Relaxed structures from a DFT study of the gas-phase oxidative addition RhCp(CO) + CH3OH → RhH(CH3O)Cp(CO)

They can include metastable forms and fragments. Learned potentials proposed many of the starting structures.

A free molecule (7 C, 9 H, 2 O and 1 Rh atoms, singlet), relaxed in ωB97X-D3(BJ):
19
pbc="F F F"
Rh 0.165 -0.104 -0.34
C -1.079 2.463 -1.038
H -0.737 2.415 -2.094
H -0.323 3.049 -0.476
H -2.025 3.039 -1.028
O -1.33 1.207 -0.481
C -0.736 -1.045 1.529
H -1.768 -0.833 1.808
C -0.302 -2.103 0.711
H -0.926 -2.89 0.287
C 1.119 -1.939 0.5
H 1.761 -2.604 -0.077
C 1.549 -0.81 1.25
H 2.571 -0.437 1.314
C 0.397 -0.216 1.852
H 0.38 0.668 2.486
C 0.094 -0.375 -2.185
O 0.056 -0.521 -3.314
H 1.133 1.035 -0.703

The reactants' complex (7 C, 9 H, 2 O and 1 Rh atoms, singlet), relaxed in ωB97X-D3(BJ):
19
pbc="F F F"
Rh 0.443 0.16 0.037
C 0.969 -0.799 2.042
H 1.579 -0.307 2.797
C 1.454 -1.518 0.884
H 2.501 -1.739 0.675
C 0.324 -2.116 0.205
H 0.368 -2.783 -0.654
C -0.83 -1.604 0.817
H -1.859 -1.8 0.516
C -0.431 -0.788 1.951
H -1.117 -0.28 2.63
C 1.749 0.924 -0.99
O 2.568 1.409 -1.644
C -1.407 1.763 -1.885
H -0.529 2.027 -2.494
H -2.205 2.511 -2.019
H -1.77 0.775 -2.192
O -1.061 1.656 -0.497
H -0.745 2.509 -0.179
